Relaxed surfaces of MoRh (Pmma)

Miller indices refer to the conventional cell with roughly a = 4.4 Å, b = 2.7 Å, c = 4.8 Å. A slab's termination, or an adsorbate's site, needn't be the most stable one. Unless it was free, the lattice is the bulk crystal's, which may come from another functional.

A (100) slab (4 Mo and 4 Rh atoms), relaxed in RPBE:
8
Lattice="2.7661 0 0 0 4.8586 0 0 0 21.2574" pbc="T T F"
Rh 1.383 3.274 7.299
Mo 0 0.81 7.44
Mo 0 4.035 9.421
Rh 1.383 1.565 9.551
Rh 1.383 3.294 11.706
Mo 0 0.824 11.836
Mo 0 4.049 13.817
Rh 1.383 1.585 13.959

A (100) slab with H added as an adsorbate (1 H, 16 Mo and 16 Rh atoms), relaxed in RPBE with the first 16 atoms held:
33
Lattice="5.5322 4.8586 0 -5.5322 4.8586 0 0 0 21.2574" pbc="T T F"
Rh -1.383 3.274 6.049
Rh 1.383 3.274 6.049
Rh -1.383 8.133 6.049
Rh 1.383 8.133 6.049
Mo 0 0.81 6.19
Mo -2.766 5.669 6.19
Mo 0 5.669 6.19
Mo 2.766 5.669 6.19
Mo -2.766 4.035 8.171
Mo 0 4.035 8.171
Mo 2.766 4.035 8.171
Mo 0 8.893 8.171
Rh -1.383 1.565 8.301
Rh 1.383 1.565 8.301
Rh -1.383 6.424 8.301
Rh 1.383 6.424 8.301
Rh -1.383 3.28 10.465
Rh 1.381 3.293 10.456
Rh -1.383 8.151 10.456
Rh 1.385 8.151 10.456
Mo 0 0.819 10.579
Mo -2.758 5.684 10.585
Mo -0.009 5.684 10.585
Mo 2.767 5.677 10.579
Mo 2.76 4.036 12.571
Mo -2.782 4.06 12.59
Mo 0.016 4.06 12.59
Mo 0.006 8.895 12.571
Rh -1.383 1.514 12.748
Rh 1.387 1.563 12.703
Rh 1.379 6.421 12.703
Rh -1.383 6.462 12.703
H -1.383 3.228 13.693

A (100) slab with H added as an adsorbate (1 H, 16 Mo and 16 Rh atoms), relaxed in RPBE with the first 16 atoms held:
33
Lattice="5.5322 4.8586 0 -5.5322 4.8586 0 0 0 21.2574" pbc="T T F"
Rh -1.383 3.274 6.049
Rh 1.383 3.274 6.049
Rh -1.383 8.133 6.049
Rh 1.383 8.133 6.049
Mo 0 0.81 6.19
Mo -2.766 5.669 6.19
Mo 0 5.669 6.19
Mo 2.766 5.669 6.19
Mo -2.766 4.035 8.171
Mo 0 4.035 8.171
Mo 2.766 4.035 8.171
Mo 0 8.893 8.171
Rh -1.383 1.565 8.301
Rh 1.383 1.565 8.301
Rh -1.383 6.424 8.301
Rh 1.383 6.424 8.301
Rh -1.387 3.292 10.445
Rh -1.379 8.151 10.445
Rh 1.383 3.294 10.468
Rh 1.383 8.148 10.465
Mo 0.001 0.822 10.58
Mo -2.767 5.681 10.58
Mo -0.001 5.69 10.592
Mo 2.767 5.69 10.592
Mo -2.749 4.047 12.567
Mo 0.011 4.063 12.586
Mo 2.755 4.063 12.586
Mo -0.017 8.905 12.567
Rh -1.37 1.595 12.701
Rh 1.383 1.564 12.697
Rh -1.396 6.454 12.701
Rh 1.383 6.482 12.727
H 1.383 4.949 13.776
